Relaxed structures: Pm-3m KMgF3(100) on F-43m CdS(110)

3 cells of KMgF3(100) on 2 of CdS(110), with [010] along [1-10]; the film is strained by +4.9% and −1.1% in the plane and −0.8% along its normal. The learned potential PET-MAD placed the film on the substrate, for up to three pairs of terminations. DFT then relaxed up to 6 Å on each side of the interface, with the rest of the substrate held and the rest of the film rigid, and the same atoms of each slab alone.

The interface (22 Cd, 45 F, 15 K, 15 Mg and 22 S atoms), relaxed in r2SCAN+rVV10:
119
Lattice="4.1451 0 0 0 11.7241 0 0 0 56" pbc="T T F"
S 2.08 1.59 7.515
S 2.08 7.452 7.515
Cd 0.007 0.443 8.164
Cd 0.007 6.305 8.164
Cd 2.078 2.964 9.612
Cd 2.078 8.827 9.612
S 0.005 4.418 9.781
S 0.005 10.28 9.781
Cd 0.003 0.048 11.847
S 2.076 1.511 11.753
Cd 0.003 5.91 11.847
S 2.076 7.373 11.753
Cd 2.072 2.931 13.857
S 0 4.396 13.857
Cd 2.072 8.793 13.857
S 0 10.258 13.857
Cd 0 0 15.929
S 2.072 1.466 15.929
Cd 0 5.862 15.929
S 2.072 7.327 15.929
Cd 2.072 2.931 18.002
S 0 4.396 18.002
Cd 2.072 8.793 18.002
S 0 10.258 18.002
Cd 0 0 20.075
S 2.072 1.466 20.075
Cd 0 5.862 20.075
S 2.072 7.327 20.075
Cd 2.072 2.931 22.147
S 0 4.396 22.147
Cd 2.072 8.793 22.147
S 0 10.258 22.147
S 2.069 7.236 24.144
Cd 4.142 0.074 24.171
S 2.07 1.543 24.258
Cd 4.142 5.787 24.265
Cd 2.067 8.753 26.146
S 4.14 10.185 26.127
Cd 2.066 3.004 26.368
S 4.139 4.476 26.455
Cd 4.137 0.052 28.05
S 2.065 1.341 28.251
Cd 4.14 6.258 28.302
S 2.068 7.601 28.356
F 4.138 5.009 30.38
F 2.066 10.722 30.586
F 4.138 0.924 30.785
Mg 2.066 0.991 30.79
Mg 2.066 8.748 30.787
F 4.138 8.74 30.81
F 2.065 2.979 30.908
Mg 2.066 4.877 30.896
F 2.065 6.772 31.091
K 4.14 10.717 32.682
F 2.066 0.92 32.754
K 4.139 2.846 32.773
F 2.068 4.81 32.805
K 4.138 6.895 32.804
F 2.067 8.872 32.767
Mg 2.067 0.949 34.738
F 4.139 0.962 34.725
F 2.067 2.904 34.742
F 4.14 4.867 34.737
F 2.067 6.829 34.718
Mg 2.067 8.794 34.738
F 4.14 8.779 34.742
Mg 2.067 4.864 34.757
F 2.067 10.736 34.766
F 2.068 0.961 36.708
K 4.14 2.915 36.708
F 2.068 4.869 36.708
K 4.14 6.823 36.708
F 2.068 8.777 36.708
K 4.14 10.731 36.708
Mg 2.068 0.961 38.667
F 4.14 0.961 38.667
F 2.068 2.915 38.667
Mg 2.068 4.869 38.667
F 4.14 4.869 38.667
F 2.068 6.823 38.667
Mg 2.068 8.777 38.667
F 4.14 8.777 38.667
F 2.068 10.731 38.667
F 2.068 0.961 40.626
K 4.14 2.915 40.626
F 2.068 4.869 40.626
K 4.14 6.823 40.626
F 2.068 8.777 40.626
K 4.14 10.731 40.626
Mg 2.068 0.961 42.584
F 4.14 0.961 42.584
F 2.068 2.915 42.584
Mg 2.068 4.869 42.584
F 4.14 4.869 42.584
F 2.068 6.823 42.584
Mg 2.068 8.777 42.584
F 4.14 8.777 42.584
F 2.068 10.731 42.584
K 4.138 2.912 44.535
K 4.138 6.82 44.535
K 4.138 10.728 44.535
F 2.066 0.962 44.551
F 2.066 4.87 44.551
F 2.066 8.778 44.551
Mg 2.066 0.961 46.527
F 4.138 0.961 46.509
F 2.066 2.916 46.506
Mg 2.066 4.87 46.527
F 4.138 4.869 46.509
F 2.066 6.824 46.506
Mg 2.066 8.777 46.527
F 4.138 8.777 46.509
F 2.066 10.732 46.506
K 4.141 2.915 48.388
K 4.141 6.823 48.388
K 4.141 10.731 48.388
F 2.065 0.963 48.485
F 2.065 4.871 48.485
F 2.065 8.779 48.485

The strained slab of Pm-3m KMgF3(100) alone (45 F, 15 K and 15 Mg atoms), relaxed in r2SCAN+rVV10:
75
Lattice="4.1451 0 0 0 11.7241 0 0 0 32" pbc="T T F"
F 2.066 2.917 7.101
F 2.066 6.826 7.1
F 2.065 10.732 7.101
F 4.141 0.96 7.227
F 4.142 4.87 7.227
F 4.141 8.776 7.223
Mg 2.069 0.962 7.274
Mg 2.07 4.871 7.274
Mg 2.072 8.777 7.274
K 4.143 2.915 9.139
K 0.004 6.824 9.141
K 0.001 10.731 9.138
F 2.072 0.964 9.197
F 2.068 4.871 9.198
F 2.068 8.779 9.197
Mg 2.067 0.963 11.164
F 4.142 0.964 11.155
F 2.067 2.917 11.154
Mg 2.069 4.871 11.163
F 4.14 4.872 11.156
F 2.064 6.824 11.155
Mg 2.069 8.779 11.163
F 4.141 8.781 11.155
F 2.068 10.734 11.154
F 2.07 0.963 13.123
K 4.142 2.917 13.123
F 2.07 4.871 13.123
K 4.142 6.825 13.123
F 2.07 8.779 13.123
K 4.142 10.733 13.123
Mg 2.07 0.963 15.082
F 4.142 0.963 15.082
F 2.07 2.917 15.082
Mg 2.07 4.871 15.082
F 4.142 4.871 15.082
F 2.07 6.825 15.082
Mg 2.07 8.779 15.082
F 4.142 8.779 15.082
F 2.07 10.733 15.082
F 2.07 0.963 17.041
K 4.142 2.917 17.041
F 2.07 4.871 17.041
K 4.142 6.825 17.041
F 2.07 8.779 17.041
K 4.142 10.733 17.041
Mg 2.07 0.963 18.999
F 4.142 0.963 18.999
F 2.07 2.917 18.999
Mg 2.07 4.871 18.999
F 4.142 4.871 18.999
F 2.07 6.825 18.999
Mg 2.07 8.779 18.999
F 4.142 8.779 18.999
F 2.07 10.733 18.999
K 4.14 2.914 20.95
K 4.14 6.822 20.95
K 4.14 10.73 20.95
F 2.068 0.963 20.967
F 2.068 4.871 20.967
F 2.068 8.779 20.967
Mg 2.068 0.963 22.942
F 4.14 0.963 22.924
F 2.068 2.917 22.921
Mg 2.068 4.871 22.942
F 4.14 4.871 22.924
F 2.068 6.825 22.921
Mg 2.068 8.779 22.942
F 4.14 8.779 22.924
F 2.068 10.733 22.921
K 4.143 2.916 24.803
K 4.143 6.824 24.803
K 4.143 10.732 24.803
F 2.066 0.964 24.9
F 2.066 4.872 24.9
F 2.066 8.78 24.9

The interface (22 Cd, 45 F, 15 K, 15 Mg and 22 S atoms), relaxed in r2SCAN+rVV10:
119
Lattice="4.1451 0 0 0 11.7241 0 0 0 56" pbc="T T F"
S 2.08 1.59 7.356
S 2.08 7.452 7.356
Cd 0.007 0.443 8.005
Cd 0.007 6.305 8.005
Cd 2.078 2.964 9.453
Cd 2.078 8.827 9.453
S 0.005 4.418 9.622
S 0.005 10.28 9.622
S 2.076 1.511 11.594
S 2.076 7.373 11.594
Cd 0.003 0.048 11.688
Cd 0.003 5.91 11.688
Cd 2.072 2.931 13.698
S 0 4.396 13.698
Cd 2.072 8.793 13.698
S 0 10.258 13.698
Cd 0 0 15.771
S 2.072 1.466 15.771
Cd 0 5.862 15.771
S 2.072 7.327 15.771
Cd 2.072 2.931 17.843
S 0 4.396 17.843
Cd 2.072 8.793 17.843
S 0 10.258 17.843
Cd 0 0 19.916
S 2.072 1.466 19.916
Cd 0 5.862 19.916
S 2.072 7.327 19.916
Cd 2.072 2.931 21.988
S 0 4.396 21.988
Cd 2.072 8.793 21.988
S 0 10.258 21.988
Cd 0.003 0.044 24
S 2.075 7.278 24.007
S 2.075 1.509 24.084
Cd 0.002 5.816 24.11
S 0.007 10.226 26.023
Cd 2.079 8.749 26.065
Cd 2.079 3.003 26.161
S 0.007 4.442 26.26
Cd 0.011 0.377 27.637
S 2.086 7.405 28.141
S 2.083 1.541 28.236
Cd 0.013 6.094 28.255
F 0.02 5.673 30.595
K 2.095 3.638 30.832
F 0.022 1.795 30.911
F 0.025 9.796 30.911
K 2.098 7.929 31.029
K 2.096 11.652 31.003
Mg 0.023 5.762 32.694
F 2.096 5.772 32.678
F 0.024 7.718 32.745
Mg 0.024 1.871 32.834
F 0.024 3.833 32.76
Mg 0.025 9.709 32.846
F 2.096 1.883 32.873
F 2.097 9.704 32.908
F 0.025 11.649 32.952
F 0.024 5.783 34.724
F 0.024 1.922 34.794
K 2.097 3.841 34.768
K 2.099 7.709 34.786
F 0.024 9.631 34.795
K 2.1 11.654 34.816
Mg 0.025 1.871 36.743
F 2.097 1.871 36.743
F 0.025 3.825 36.743
Mg 0.025 5.779 36.743
F 2.097 5.779 36.743
F 0.025 7.733 36.743
Mg 0.025 9.687 36.743
F 2.097 9.687 36.743
F 0.025 11.641 36.743
F 0.025 1.871 38.702
K 2.097 3.825 38.702
F 0.025 5.779 38.702
K 2.097 7.733 38.702
F 0.025 9.687 38.702
K 2.097 11.641 38.702
Mg 0.025 1.871 40.66
F 2.097 1.871 40.66
F 0.025 3.825 40.66
Mg 0.025 5.779 40.66
F 2.097 5.779 40.66
F 0.025 7.733 40.66
Mg 0.025 9.687 40.66
F 2.097 9.687 40.66
F 0.025 11.641 40.66
F 0.025 1.871 42.619
K 2.097 3.825 42.619
F 0.025 5.779 42.619
K 2.097 7.733 42.619
F 0.025 9.687 42.619
K 2.097 11.641 42.619
Mg 0.025 1.873 44.579
F 2.096 1.871 44.586
F 0.022 3.827 44.589
Mg 0.025 5.781 44.579
F 2.096 5.779 44.586
F 0.022 7.735 44.589
Mg 0.025 9.689 44.579
F 2.096 9.687 44.586
F 0.022 11.643 44.589
F 0.025 1.871 46.543
F 0.025 5.779 46.543
F 0.025 9.687 46.543
K 2.094 3.824 46.593
K 2.094 7.732 46.593
K 2.094 11.64 46.593
Mg 0.023 1.871 48.467
F 2.095 1.873 48.504
Mg 0.023 5.779 48.467
F 2.095 5.781 48.504
Mg 0.023 9.687 48.467
F 2.095 9.689 48.504
F 0.017 3.824 48.648
F 0.017 7.732 48.648
F 0.017 11.64 48.648

The strained slab of Pm-3m KMgF3(100) alone (45 F, 15 K and 15 Mg atoms), relaxed in r2SCAN+rVV10:
75
Lattice="4.1451 0 0 0 11.7241 0 0 0 32" pbc="T T F"
F 0.026 1.868 7.098
F 0.026 5.776 7.098
F 0.026 9.684 7.098
K 2.099 3.821 7.194
K 2.099 7.729 7.194
K 2.099 11.637 7.194
Mg 0.027 1.868 9.051
F 2.099 1.868 9.075
F 0.026 3.822 9.082
Mg 0.027 5.776 9.051
F 2.099 5.776 9.075
F 0.026 7.73 9.082
Mg 0.027 9.684 9.051
F 2.099 9.684 9.075
F 0.026 11.638 9.082
F 0.027 1.868 11.031
K 2.1 3.821 11.046
F 0.027 5.776 11.031
K 2.1 7.729 11.046
F 0.027 9.684 11.031
K 2.1 11.637 11.046
Mg 0.028 1.868 12.999
F 2.1 1.868 12.999
F 0.028 3.822 12.999
Mg 0.028 5.776 12.999
F 2.1 5.776 12.999
F 0.028 7.73 12.999
Mg 0.028 9.684 12.999
F 2.1 9.684 12.999
F 0.028 11.638 12.999
F 0.028 1.868 14.957
K 2.1 3.822 14.957
F 0.028 5.776 14.957
K 2.1 7.73 14.957
F 0.028 9.684 14.957
K 2.1 11.638 14.957
Mg 0.028 1.868 16.916
F 2.1 1.868 16.916
F 0.028 3.822 16.916
Mg 0.028 5.776 16.916
F 2.1 5.776 16.916
F 0.028 7.73 16.916
Mg 0.028 9.684 16.916
F 2.1 9.684 16.916
F 0.028 11.638 16.916
F 0.028 1.868 18.875
K 2.1 3.822 18.875
F 0.028 5.776 18.875
K 2.1 7.73 18.875
F 0.028 9.684 18.875
K 2.1 11.638 18.875
Mg 0.028 1.869 20.835
F 2.099 1.867 20.842
F 0.025 3.823 20.845
Mg 0.028 5.777 20.835
F 2.099 5.775 20.842
F 0.025 7.731 20.845
Mg 0.028 9.685 20.835
F 2.099 9.683 20.842
F 0.025 11.639 20.845
F 0.028 1.868 22.799
K 2.097 3.82 22.849
F 0.028 5.776 22.799
K 2.097 7.728 22.849
F 0.028 9.684 22.799
K 2.097 11.636 22.849
Mg 0.026 1.867 24.722
Mg 0.026 5.775 24.722
Mg 0.026 9.683 24.722
F 2.099 1.87 24.759
F 2.099 5.778 24.759
F 2.099 9.686 24.759
F 0.02 3.82 24.904
F 0.02 7.728 24.904
F 0.02 11.636 24.904
